Relaxed structures from a DFT study of these cases:
- a Si dangling bond (backed by two Ge and one O) with added O near the interface of HfO2/SiO2 on Si0.75Ge0.25(001) strained to Si
- a Si dangling bond (backed by two Ge and one O) near the interface of HfO2/SiO2 on Si0.75Ge0.25(001) strained to Si

They can include metastable forms and reference structures, such as a clean host or a free molecule. Learned potentials proposed many of the starting structures, and made any amorphous part.

A periodic cell (Ge22H3Hf33O131Si100, charge +1), relaxed in r2SCAN:
289
Lattice="10.8885 0 0 0 10.8885 0 1.0626 -0.3853 38.1647" pbc="T T T"
O 2.829 2.777 0.129
Si 4.103 9.44 0.051
Si 4.044 3.868 0.204
O 8.314 8.13 0.174
Si 9.469 9.276 0.183
Si 1.593 1.745 0.299
Si 1.996 7.058 0.273
Si 7.186 6.993 0.372
Si 7.507 1.804 0.46
Si 9.144 3.582 0.468
Ge 2.838 0.027 1.535
Si 0.243 8.143 1.493
Si 8.503 0.055 1.634
Si 5.675 2.769 1.592
Si 3.066 5.511 1.637
Ge 5.549 8.209 1.614
Ge 0.055 2.758 1.786
Ge 8.296 5.386 1.753
Si 4.288 1.366 2.906
Si 9.802 6.801 2.939
Ge 6.998 9.611 2.941
Ge 1.56 4.212 2.979
Si 1.513 9.523 2.961
Si 6.899 4.083 3.13
Si 4.328 6.816 3.097
Si 9.75 1.29 3.177
Si 5.605 0.045 4.38
Ge 2.926 2.733 4.366
Si 8.33 2.713 4.439
Si 0.181 5.499 4.437
Si 2.896 8.198 4.374
Ge 8.394 8.16 4.358
Si 0.251 -0.044 4.473
Si 5.639 5.473 4.513
Si 1.554 6.844 5.748
Si 1.579 1.365 5.803
Si 6.966 1.363 5.759
Si 4.255 4.104 5.782
Si 9.72 4.092 5.781
Si 7.03 6.827 5.819
Si 4.274 9.547 5.763
Si 9.734 9.522 5.773
Si 2.956 0.039 7.175
Ge 8.347 -0.001 7.154
Si 0.2 2.732 7.169
Ge 5.604 2.716 7.162
Ge 2.892 5.473 7.173
Si 8.397 5.47 7.182
Ge 11.058 8.141 7.181
Si 5.647 8.194 7.17
Si 9.727 1.37 8.53
Ge 6.991 4.118 8.549
Si 4.307 6.817 8.544
Ge 1.559 9.563 8.544
Si 4.28 1.368 8.593
Si 1.532 4.1 8.558
Si 9.711 6.796 8.605
Si 6.997 9.529 8.57
Si 5.679 0.025 9.946
Si 11.026 -0.002 9.925
Si 2.937 2.788 9.917
Ge 8.349 2.695 9.97
Si 11.083 5.443 9.964
Si 5.62 5.467 9.961
Ge 2.951 8.17 9.968
Si 8.349 8.179 9.958
Si 1.542 1.39 11.143
Si 9.692 4.11 11.299
Si 1.55 6.801 11.336
Si 6.976 6.823 11.301
Si 4.363 9.554 11.295
Si 6.988 1.336 11.409
Si 4.298 4.109 11.37
Si 9.683 9.539 11.363
Ge 2.945 0.097 12.529
Ge 11.047 2.651 12.569
Si 2.963 5.528 12.718
Ge 8.319 5.465 12.721
Si 11.083 8.173 12.695
Si 8.323 -0.032 12.815
Si 5.65 2.727 12.78
Ge 5.672 8.186 12.769
Ge 1.55 4.07 13.9
Si 1.631 9.586 13.888
Si 4.275 1.324 14.09
Si 9.755 1.309 14.079
Si 9.733 6.841 14.092
Si 6.969 4.091 14.185
Si 4.221 6.906 14.197
Ge 7.022 9.517 14.367
Si 0.531 0.164 15.321
Si 2.626 2.499 15.253
Si 8.699 2.952 15.349
Si 10.909 5.206 15.258
Si 3.241 8.762 15.374
Si 5.042 10.415 15.421
Si 5.819 5.751 15.473
Si 8.245 7.823 15.65
O 1.552 1.368 15.742
O 9.806 4.09 15.8
O 7.051 6.742 15.883
H 0.795 5.817 16.356
O 3.054 3.302 16.588
O 8.171 2.169 16.675
O 11.175 10.228 16.716
H 5.288 -0.041 16.826
O 2.456 8.636 16.833
O 5.087 5.417 16.883
O 8.892 8.063 17.133
Si 1.261 9.35 17.704
O 6.473 3.56 18.005
Si 2.584 3.369 18.142
Si 7.845 2.711 18.176
O 1.059 3.965 18.233
O 10.022 5.892 18.153
Si 5.307 4.647 18.288
Si 9.775 7.478 18.382
O 11.208 8.23 18.387
O 2.675 1.883 18.739
O 9.219 3.455 18.65
O 3.823 4.205 18.801
Si 10.494 4.478 18.823
O 1.952 10.257 18.842
O 7.407 1.512 19.135
O 5.951 5.567 19.448
Si 2.06 0.748 19.699
O 8.987 7.721 19.796
O 0.559 1.271 20.05
O 6.654 10.066 20.139
Si 7.516 0.541 20.417
O 10.723 4.732 20.386
O 9.118 0.263 20.57
O 2.926 0.559 21.038
Si 6.388 5.185 20.97
Si 10.375 1.028 21.213
O 7.831 4.521 21.223
Si 9.19 7.987 21.393
Hf 5.991 8.8 21.483
O 5.282 4.152 21.589
O 6.388 6.66 21.664
O 10.37 8.946 21.722
O 7.073 1.2 21.812
O 3.247 5.747 21.815
Hf 9.709 4.456 22.001
O 4.14 8.22 22.019
O 10.019 2.413 22.053
O 9.316 6.576 22.241
O 7.856 8.575 22.219
O 2.855 3.128 22.319
Si 3.886 4.357 22.348
O 1.543 7.686 22.301
O 11.018 0.269 22.493
Si 3.008 7.176 22.52
O 5.375 10.278 22.738
Hf 3.151 1.024 22.955
O 11.29 4.807 23.3
Hf 0.687 9.223 23.277
O 2.575 9.944 23.444
Hf 7.578 6.638 23.499
Hf 6.574 0.84 23.704
O 4.903 1.956 23.747
O 1.583 1.802 23.882
O 3.835 4.594 24.003
O 6.466 5.006 23.97
Hf 10.428 1.528 24.119
O 8.856 4.856 24.103
O 8.403 1.974 24.163
O 3.342 7.202 24.195
O 5.873 7.615 24.188
Hf 1.842 3.818 24.328
Hf 4.428 9.189 24.289
O 11.458 7.818 24.811
Hf 10.426 6.023 24.891
O 8.729 7.446 24.947
O 10.632 10.589 24.889
Hf 5.034 5.917 25.135
O 6.213 10.137 25.052
O 3.71 0.328 25.207
Hf 7.496 3.599 25.166
O 10.996 3.065 25.411
O 1.377 5.47 25.62
O 6.578 1.662 25.707
Hf 4.539 2.192 25.883
O 2.712 3 26.051
O 5.582 4.005 26.08
Hf 2.149 7.308 26.162
O 3.71 8.763 26.186
O 6.695 6.263 26.472
O 3.755 6.016 26.659
O 8.597 9.759 26.679
O 9.787 5.984 26.764
Hf 6.811 -0.261 26.92
Hf 8.293 7.577 26.943
Hf 10.515 10.409 26.942
O 1.45 0.765 27.002
O 1.274 9.109 27.02
O 7.991 3.748 27.056
Hf 3.013 10.464 27.059
O 9.919 1.443 27.181
Hf 0.934 2.705 27.31
O 4.684 0.875 27.507
O 6.493 8.798 27.716
Hf 6.503 4.905 28.043
O 1.933 6.889 28.221
O 9.968 7.933 28.176
O 7.262 1.118 28.348
O 10.385 3.902 28.354
Hf 8.87 2.484 28.525
O 2.238 3.78 28.471
O 4.899 3.65 28.6
Hf 3.372 5.462 28.64
O 8.019 6.158 28.698
Hf 9.952 5.844 28.903
O 5.217 6.374 29
O 2.769 9.701 29.016
O 10.616 10.322 29.026
Hf 0.831 8.502 29.127
Hf 5.592 1.866 29.355
O 0.923 1.857 29.498
Hf 5.76 8.311 29.548
O 7.293 3.458 29.552
O 5.401 10.464 29.809
O 3.725 1.491 30.054
Hf 2.354 2.958 30.349
O 11.064 6.931 30.272
O 9.276 1.874 30.422
O 2.899 5.109 30.53
O 7.379 8.175 30.521
Hf 10.896 0.481 30.732
Hf 3.599 10.343 30.671
O 9.532 4.661 30.886
O 0.928 9.354 31.035
O 4.403 8.457 31.056
O 5.848 2.492 31.389
Hf 7.925 3.232 31.538
O 1.941 0.85 31.757
O 1.053 3.684 31.8
Si 10.575 4.499 32.099
Si 7.706 8.393 32.088
O 3.498 3.376 32.217
O 7.064 4.916 32.221
Hf 11.162 7.86 32.281
O 9.879 0.077 32.421
O 2.393 7.211 32.424
O 9.17 7.839 32.365
O 7.454 9.944 32.44
Hf 2.514 5.184 32.599
Si 4.826 2.593 32.658
O 7.806 1.696 32.776
O 11.23 5.808 32.772
O 6.497 7.579 32.91
O 3.206 9.831 32.858
O 4.254 1.117 33.049
Si 8.402 0.231 33.058
Si 2.745 0.468 33.14
O 4.713 5.937 33.096
Hf 4.055 7.954 33.131
O 9.753 3.579 33.199
Si 6.363 5.928 33.231
O 5.426 3.319 33.994
O 11.202 8.699 34.09
O 1.917 0.775 34.46
O 2.414 5.162 34.573
O 8.265 0.039 34.68
O 7.172 5.815 34.651
Si 9.963 3.414 34.852
O 3.393 7.58 34.981
O 11.494 2.879 35.217
O 8.782 2.48 35.396
O 9.624 4.889 35.419
O 9.252 7.447 35.405
O 3.482 2.532 35.502
Si 5.112 2.785 35.512
Si 10.751 8.112 35.507
Si 1.946 1.962 35.564
Si 8.478 6.039 35.589
Si 2.419 6.416 35.584
Si 7.798 1.201 35.691
O 6.207 1.585 35.669
O 11.806 6.952 35.908
O 5.423 3.787 36.779
O 10.799 9.193 36.765
O 1.838 1.278 37.044
O 5.89 9.722 37.037
O 2.84 5.843 37.064
O 7.872 5.956 37.108
O 8.187 0.771 37.193
H 10.738 3.665 37.341
O 4.011 7.918 38.017

A periodic cell (Ge22H3Hf33O131Si100, net moment 1 μB), relaxed in r2SCAN:
289
Lattice="10.8885 0 0 0 10.8885 0 1.0626 -0.3853 38.1647" pbc="T T T"
O 2.798 2.851 0.122
Si 9.448 9.219 0.128
Si 4.247 9.537 0.099
Si 4.071 3.876 0.185
Si 2.172 7.175 0.194
O 8.32 8.048 0.165
Si 1.586 1.78 0.272
Si 7.432 1.862 0.388
Si 9.146 3.583 0.388
Si 7.206 6.894 0.372
Ge 2.903 0.102 1.449
Si 0.321 8.173 1.395
Si 8.493 0.078 1.506
Si 5.696 2.833 1.633
Si 3.131 5.575 1.59
Ge 5.619 8.214 1.552
Ge 0.052 2.781 1.722
Ge 8.353 5.365 1.737
Si 4.316 1.407 2.901
Ge 1.576 4.259 2.906
Si 9.877 6.817 2.875
Si 1.573 9.563 2.878
Ge 7.048 9.638 2.891
Si 9.744 1.302 3.091
Si 6.944 4.123 3.146
Si 4.374 6.861 3.068
Si 5.642 0.06 4.332
Ge 2.944 2.784 4.31
Si 2.932 8.239 4.323
Ge 8.451 8.188 4.282
Si 0.281 -0.012 4.383
Si 8.364 2.719 4.406
Si 0.23 5.531 4.393
Si 5.682 5.531 4.493
Si 1.597 1.403 5.741
Si 6.995 1.379 5.725
Si 4.282 4.144 5.738
Si 9.759 4.118 5.734
Si 1.594 6.88 5.707
Si 9.781 9.549 5.711
Si 4.307 9.578 5.726
Si 7.084 6.877 5.782
Ge 8.388 0.017 7.104
Si 2.979 0.077 7.119
Ge 5.628 2.745 7.112
Si 0.231 2.759 7.126
Ge 2.928 5.509 7.134
Si 8.435 5.499 7.135
Ge 0.204 8.174 7.134
Si 5.685 8.229 7.132
Si 4.304 1.399 8.55
Si 9.757 1.396 8.491
Si 1.563 4.13 8.517
Ge 7.019 4.148 8.503
Si 4.344 6.848 8.509
Ge 1.591 9.597 8.503
Si 7.032 9.561 8.534
Si 9.746 6.825 8.564
Si 11.055 0.026 9.887
Si 5.706 0.056 9.904
Ge 8.375 2.724 9.926
Si 2.963 2.818 9.88
Si 5.651 5.492 9.923
Si 11.113 5.471 9.925
Ge 2.982 8.202 9.928
Si 8.378 8.202 9.921
Si 1.568 1.419 11.113
Si 4.325 4.137 11.337
Si 9.718 4.137 11.263
Si 1.58 6.829 11.3
Si 7.004 6.848 11.27
Si 4.393 9.585 11.263
Si 9.712 9.565 11.328
Si 7.013 1.367 11.373
Ge 2.972 0.127 12.497
Ge 11.07 2.679 12.539
Si 5.674 2.753 12.749
Ge 8.345 5.489 12.69
Si 2.989 5.555 12.689
Ge 5.697 8.209 12.737
Si 11.109 8.196 12.663
Si 8.347 -0.006 12.778
Ge 1.575 4.096 13.876
Si 1.657 9.611 13.856
Si 9.774 1.335 14.052
Si 4.297 1.354 14.065
Si 9.758 6.866 14.068
Si 6.993 4.115 14.159
Si 4.247 6.931 14.175
Ge 7.049 9.541 14.337
Si 2.646 2.523 15.234
Si 10.928 5.227 15.236
Si 0.55 0.184 15.288
Si 8.715 2.971 15.333
Si 3.264 8.791 15.349
Si 5.067 10.441 15.39
Si 5.842 5.771 15.454
Si 8.269 7.848 15.629
O 1.573 1.387 15.709
O 9.824 4.111 15.777
O 7.072 6.768 15.859
H 0.806 5.835 16.34
O 3.055 3.313 16.582
O 8.187 2.191 16.662
O 11.193 10.251 16.685
H 5.313 -0.015 16.794
O 2.478 8.672 16.809
O 5.119 5.43 16.868
O 8.91 8.084 17.116
Si 1.278 9.38 17.681
O 6.474 3.556 17.998
Si 2.585 3.391 18.137
Si 7.856 2.721 18.168
O 1.064 3.995 18.228
O 10.035 5.919 18.153
Si 5.322 4.659 18.278
Si 9.791 7.507 18.373
O 11.227 8.257 18.36
O 9.224 3.481 18.634
O 2.665 1.914 18.753
O 3.831 4.229 18.782
Si 10.498 4.502 18.826
O 1.962 10.288 18.822
O 7.433 1.517 19.13
O 5.968 5.57 19.442
Si 2.055 0.767 19.707
O 9.011 7.764 19.788
O 11.436 1.267 20.059
O 6.64 10.088 20.153
Si 7.509 0.56 20.431
O 10.72 4.744 20.388
O 9.107 0.274 20.602
O 2.92 0.572 21.044
Si 6.392 5.199 20.973
Si 10.37 1.04 21.236
O 7.832 4.528 21.226
Si 9.195 8.01 21.394
Hf 5.981 8.819 21.505
O 5.275 4.175 21.587
O 6.392 6.678 21.657
O 10.376 8.961 21.743
O 7.051 1.229 21.816
O 3.238 5.764 21.825
Hf 9.711 4.472 22.016
O 4.128 8.232 21.996
O 10.022 2.432 22.061
O 9.309 6.59 22.224
O 7.859 8.595 22.216
O 2.858 3.141 22.324
O 1.536 7.697 22.331
Si 3.882 4.375 22.355
O 11.013 0.284 22.516
Si 3.006 7.195 22.533
O 5.363 10.297 22.758
Hf 3.149 1.038 22.968
O 11.294 4.825 23.31
Hf 0.683 9.239 23.309
Hf 7.582 6.659 23.501
O 2.575 9.957 23.455
Hf 6.57 0.86 23.72
O 4.894 1.967 23.763
O 1.583 1.817 23.891
O 3.832 4.615 24.008
O 6.469 5.03 23.963
O 8.86 4.876 24.102
Hf 10.429 1.535 24.151
O 8.403 1.986 24.168
O 3.353 7.228 24.206
O 5.875 7.643 24.18
Hf 1.843 3.832 24.346
Hf 4.421 9.215 24.322
O 11.465 7.833 24.842
Hf 10.43 6.039 24.909
O 8.739 7.467 24.941
O 10.644 10.603 24.917
Hf 5.038 5.935 25.14
O 6.21 10.157 25.069
O 3.701 0.337 25.231
Hf 7.495 3.618 25.176
O 10.998 3.083 25.422
O 1.381 5.485 25.638
O 6.577 1.681 25.713
Hf 4.537 2.204 25.908
O 2.712 3.015 26.062
O 5.584 4.021 26.061
Hf 2.155 7.316 26.203
O 3.711 8.777 26.217
O 6.705 6.272 26.462
O 3.764 6.022 26.673
O 8.599 9.779 26.683
O 9.776 5.997 26.77
Hf 6.808 -0.253 26.943
Hf 8.298 7.596 26.946
O 1.453 0.781 27.03
Hf 10.51 10.434 26.997
O 7.995 3.765 27.061
O 1.274 9.123 27.056
Hf 3.005 10.473 27.102
O 9.914 1.468 27.191
Hf 0.922 2.718 27.334
O 4.697 0.874 27.514
O 6.521 8.79 27.722
Hf 6.506 4.919 28.047
O 9.966 7.942 28.192
O 7.272 1.139 28.342
O 10.381 3.92 28.341
O 1.958 6.906 28.254
O 4.897 3.646 28.547
O 2.232 3.772 28.493
Hf 8.875 2.503 28.563
Hf 3.379 5.457 28.668
O 7.997 6.211 28.709
Hf 9.933 5.85 28.924
O 5.232 6.364 29.02
O 2.727 9.738 29.071
O 10.584 10.339 29.057
Hf 11.692 8.528 29.166
Hf 5.607 1.9 29.346
O 0.865 1.86 29.54
O 7.272 3.468 29.546
Hf 5.844 8.305 29.577
O 5.436 10.45 29.78
O 3.736 1.482 30.031
O 11.082 6.903 30.269
Hf 2.337 2.906 30.359
O 9.217 1.873 30.455
O 2.959 5.04 30.555
O 7.419 8.316 30.613
Hf 3.66 10.358 30.675
O 9.539 4.684 30.815
Hf 10.819 0.469 30.864
O 4.429 8.447 31.022
O 11.671 9.341 31.089
O 5.804 2.523 31.368
Hf 7.899 3.179 31.591
O 1.914 0.834 31.754
O 1.045 3.662 31.781
Si 10.557 4.476 32.038
O 7.099 4.923 32.23
Si 7.766 8.498 32.198
O 3.474 3.299 32.303
Hf 11.129 7.783 32.288
O 2.395 7.149 32.381
O 9.162 7.744 32.406
O 9.886 0.251 32.594
Hf 2.5 5.124 32.602
O 7.701 10.019 32.613
Si 4.823 2.506 32.675
O 7.641 1.706 32.834
O 11.219 5.738 32.79
O 3.145 9.761 32.806
O 4.255 0.993 32.94
O 6.512 7.61 32.942
Si 2.721 0.402 33.117
O 9.692 3.52 33.054
O 4.743 5.911 33.062
Hf 4.066 7.904 33.051
Si 6.389 5.944 33.221
Si 8.453 0.449 33.507
O 5.442 3.088 34.071
O 11.186 8.515 34.13
O 1.971 0.705 34.478
Si 9.904 2.966 34.641
O 2.487 5.192 34.566
O 9.294 1.517 34.711
O 7.101 5.764 34.683
O 7.568 -0.198 34.872
O 3.463 7.627 34.943
O 11.497 2.871 35.122
O 9.191 4.223 35.438
O 9.425 6.938 35.408
Si 1.881 1.937 35.533
O 3.312 2.689 35.487
Si 10.771 7.873 35.525
Si 4.936 2.663 35.564
Si 8.43 5.667 35.604
Si 2.556 6.432 35.573
O 5.479 1.174 35.912
O 1.069 6.905 36.034
Si 6.777 0.212 36.18
O 5.482 3.668 36.747
O 10.673 9.055 36.686
O 1.826 1.255 37.023
O 3.099 5.888 37.022
O 6.128 9.81 37.016
O 7.876 5.777 37.147
O 7.787 0.992 37.184
H 10.748 3.687 37.272
O 4.175 8.048 37.862

A periodic cell (Ge22H3Hf33O131Si100, net moment 1 μB), relaxed in HSE06:
289
Lattice="10.8885 0 0 0 10.8885 0 1.0626 -0.3853 38.1647" pbc="T T T"
O 2.827 2.766 0.132
Si 4.085 9.427 0.051
Si 4.04 3.853 0.233
O 8.311 8.123 0.177
Si 9.468 9.264 0.212
Si 1.597 1.731 0.324
Si 1.983 7.053 0.301
Si 7.182 6.992 0.397
Si 7.498 1.797 0.497
Si 9.126 3.565 0.504
Ge 2.84 0.017 1.545
Si 0.233 8.13 1.512
Si 8.5 0.043 1.645
Si 5.666 2.759 1.615
Si 3.062 5.502 1.642
Ge 5.535 8.207 1.615
Ge 0.053 2.743 1.793
Ge 8.285 5.384 1.767
Si 4.284 1.356 2.93
Ge 1.554 4.205 2.994
Si 9.795 6.792 2.965
Si 1.51 9.511 2.974
Ge 6.991 9.604 2.955
Si 6.892 4.075 3.146
Si 4.324 6.806 3.107
Si 9.747 1.277 3.189
Si 5.6 0.035 4.382
Ge 2.92 2.726 4.363
Si 8.328 2.703 4.437
Si 0.18 5.493 4.44
Si 2.895 8.189 4.375
Ge 8.384 8.154 4.356
Si 5.633 5.468 4.519
Si 0.249 10.833 4.478
Si 1.575 1.359 5.807
Si 6.961 1.357 5.759
Si 4.246 4.098 5.786
Si 9.717 4.085 5.782
Si 1.55 6.84 5.753
Si 7.025 6.822 5.826
Si 4.27 9.539 5.768
Si 9.728 9.514 5.777
Ge 8.343 -0.005 7.143
Ge 5.598 2.71 7.149
Si 2.954 0.035 7.168
Si 11.084 2.725 7.162
Ge 2.889 5.471 7.164
Si 8.396 5.465 7.173
Ge 11.054 8.136 7.172
Si 5.642 8.188 7.166
Si 9.724 1.364 8.526
Ge 6.986 4.113 8.542
Si 4.303 6.812 8.542
Ge 1.555 9.559 8.54
Si 4.277 1.362 8.589
Si 1.527 4.096 8.55
Si 9.709 6.789 8.601
Si 6.994 9.526 8.563
Si 5.677 0.02 9.932
Si 11.022 -0.006 9.908
Si 2.933 2.786 9.9
Si 11.082 5.438 9.95
Si 5.616 5.462 9.942
Si 8.346 8.176 9.941
Ge 8.345 2.692 9.952
Ge 2.949 8.168 9.955
Si 1.537 1.388 11.126
Si 9.689 4.107 11.284
Si 1.548 6.798 11.324
Si 6.969 6.822 11.281
Si 9.681 9.536 11.347
Si 4.362 9.554 11.286
Si 6.986 1.333 11.396
Si 4.295 4.107 11.353
Ge 2.945 0.101 12.502
Ge 11.042 2.648 12.543
Si 2.967 5.53 12.698
Ge 8.317 5.469 12.688
Ge 5.671 8.182 12.746
Si 11.081 8.172 12.674
Si 8.323 -0.034 12.793
Si 5.644 2.724 12.756
Ge 1.552 4.067 13.875
Si 1.631 9.585 13.865
Si 4.273 1.324 14.07
Si 9.752 1.307 14.061
Si 9.727 6.843 14.069
Si 6.967 4.095 14.151
Si 4.226 6.903 14.184
Ge 7.024 9.512 14.345
Si 2.626 2.495 15.225
Si 10.898 5.202 15.218
Si 0.534 0.166 15.288
Si 8.69 2.957 15.311
Si 3.246 8.764 15.341
Si 5.831 5.749 15.446
Si 5.041 10.408 15.386
Si 8.243 7.823 15.626
O 1.552 1.368 15.715
O 9.793 4.093 15.768
O 7.054 6.741 15.872
H 0.768 5.806 16.33
O 8.156 2.191 16.65
O 3.045 3.29 16.572
O 11.185 10.24 16.694
H 5.279 -0.052 16.794
O 2.468 8.65 16.811
O 5.117 5.394 16.865
O 8.893 8.06 17.117
Si 1.271 9.362 17.67
O 6.464 3.535 18.047
Si 2.58 3.374 18.118
Si 7.853 2.71 18.153
O 1.061 3.978 18.229
O 10.038 5.909 18.162
Si 5.309 4.639 18.273
Si 9.786 7.495 18.359
O 11.216 8.248 18.362
O 9.218 3.471 18.626
O 2.66 1.9 18.741
O 3.819 4.209 18.777
Si 10.495 4.485 18.806
O 1.956 10.264 18.822
O 7.46 1.493 19.113
O 5.94 5.56 19.445
Si 2.052 0.75 19.679
O 9.015 7.744 19.788
O 11.437 1.252 20.046
O 6.655 10.072 20.13
Si 7.521 0.542 20.406
O 10.707 4.711 20.376
O 9.113 0.251 20.604
O 2.916 0.572 21.023
Si 6.375 5.184 20.962
Si 10.377 1.022 21.216
O 7.814 4.527 21.24
Si 9.191 7.982 21.385
Hf 5.989 8.794 21.459
O 5.267 4.163 21.593
O 6.371 6.657 21.658
O 7.058 1.207 21.793
O 3.237 5.76 21.828
O 10.354 8.939 21.77
Hf 9.701 4.455 21.991
O 4.145 8.226 22.028
O 10.023 2.406 22.055
O 9.308 6.568 22.226
O 7.846 8.555 22.198
O 2.847 3.146 22.329
O 1.551 7.705 22.309
Si 3.877 4.371 22.354
O 11.03 0.272 22.496
Si 3.011 7.19 22.529
O 5.405 10.257 22.737
Hf 3.131 1.034 22.935
O 11.269 4.8 23.307
Hf 0.693 9.233 23.29
O 2.589 9.957 23.441
Hf 7.57 6.634 23.487
Hf 6.573 0.845 23.686
O 4.885 1.935 23.733
O 1.578 1.816 23.876
O 3.832 4.603 24.007
O 6.463 5.009 23.982
Hf 10.43 1.54 24.114
O 8.847 4.862 24.102
O 8.399 1.981 24.16
O 3.345 7.214 24.2
O 5.873 7.608 24.201
Hf 1.836 3.827 24.335
Hf 4.437 9.195 24.29
O 11.455 7.826 24.819
Hf 10.418 6.03 24.889
O 8.722 7.436 24.942
O 10.636 10.608 24.894
Hf 5.036 5.916 25.148
O 6.215 10.152 25.054
O 3.708 0.326 25.224
Hf 7.49 3.605 25.174
O 11.001 3.06 25.418
O 1.371 5.482 25.611
O 6.569 1.675 25.685
Hf 4.532 2.184 25.868
O 2.709 3.003 26.048
O 5.576 4.005 26.087
Hf 2.15 7.313 26.168
O 3.704 8.77 26.185
O 6.692 6.264 26.486
O 3.748 6.024 26.664
O 8.605 9.762 26.68
O 9.785 5.994 26.764
Hf 6.821 -0.253 26.918
Hf 8.297 7.575 26.945
Hf 10.524 10.422 26.95
O 1.456 0.767 27.015
O 1.278 9.116 27.031
O 7.98 3.75 27.066
Hf 3.016 10.465 27.074
O 9.928 1.45 27.2
Hf 0.936 2.705 27.322
O 4.689 0.891 27.505
O 6.504 8.817 27.726
Hf 6.508 4.914 28.057
O 1.937 6.895 28.222
O 9.972 7.928 28.18
O 7.258 1.134 28.34
O 10.384 3.909 28.356
Hf 8.87 2.494 28.536
O 2.242 3.782 28.476
O 4.907 3.674 28.627
Hf 3.376 5.466 28.649
O 8.024 6.167 28.701
Hf 9.957 5.853 28.908
O 5.215 6.393 29.003
O 2.775 9.707 29.032
O 10.623 10.322 29.027
Hf 0.832 8.505 29.135
Hf 5.594 1.875 29.364
O 0.926 1.865 29.512
O 7.298 3.461 29.565
Hf 5.766 8.328 29.56
O 5.403 10.479 29.808
O 3.73 1.502 30.057
O 11.067 6.933 30.27
O 9.273 1.87 30.42
Hf 2.359 2.968 30.359
O 2.891 5.107 30.531
O 7.38 8.195 30.535
Hf 10.897 0.481 30.738
Hf 3.609 10.357 30.687
O 9.547 4.649 30.907
O 0.912 9.353 31.04
O 4.421 8.482 31.071
O 5.856 2.49 31.401
Hf 7.932 3.235 31.556
O 1.946 0.843 31.759
O 1.069 3.685 31.817
Si 10.59 4.493 32.12
Si 7.72 8.399 32.099
O 3.515 3.389 32.211
O 7.07 4.915 32.24
Hf 11.17 7.862 32.302
O 9.886 0.087 32.425
O 2.41 7.217 32.431
O 9.181 7.843 32.356
O 7.474 9.946 32.461
Hf 2.529 5.192 32.614
Si 4.83 2.596 32.668
O 7.822 1.696 32.777
O 11.249 5.809 32.768
O 6.517 7.581 32.918
O 3.21 9.837 32.863
O 4.248 1.118 33.033
Si 8.417 0.237 33.077
Si 2.744 0.471 33.149
O 4.732 5.954 33.108
O 9.777 3.582 33.224
Si 6.38 5.934 33.249
Hf 4.065 7.961 33.157
O 5.418 3.31 34.008
O 11.192 8.695 34.104
O 1.916 0.782 34.462
O 2.43 5.178 34.578
O 8.28 0.048 34.693
O 7.186 5.822 34.663
Si 9.979 3.412 34.883
O 3.4 7.583 34.987
O 11.509 2.877 35.239
O 8.8 2.471 35.402
O 9.625 4.884 35.434
O 9.262 7.438 35.412
O 3.49 2.515 35.503
Si 5.117 2.773 35.533
Si 10.754 8.111 35.53
Si 1.956 1.95 35.59
Si 8.484 6.038 35.618
Si 2.43 6.421 35.603
Si 7.81 1.203 35.713
O 6.221 1.583 35.658
O 11.816 6.953 35.898
O 5.425 3.763 36.8
O 10.806 9.179 36.787
O 5.842 9.682 37.01
O 1.854 1.257 37.054
O 2.836 5.85 37.076
O 7.874 5.958 37.123
O 8.181 0.784 37.214
H 10.695 3.626 37.36
O 3.978 7.921 38.034
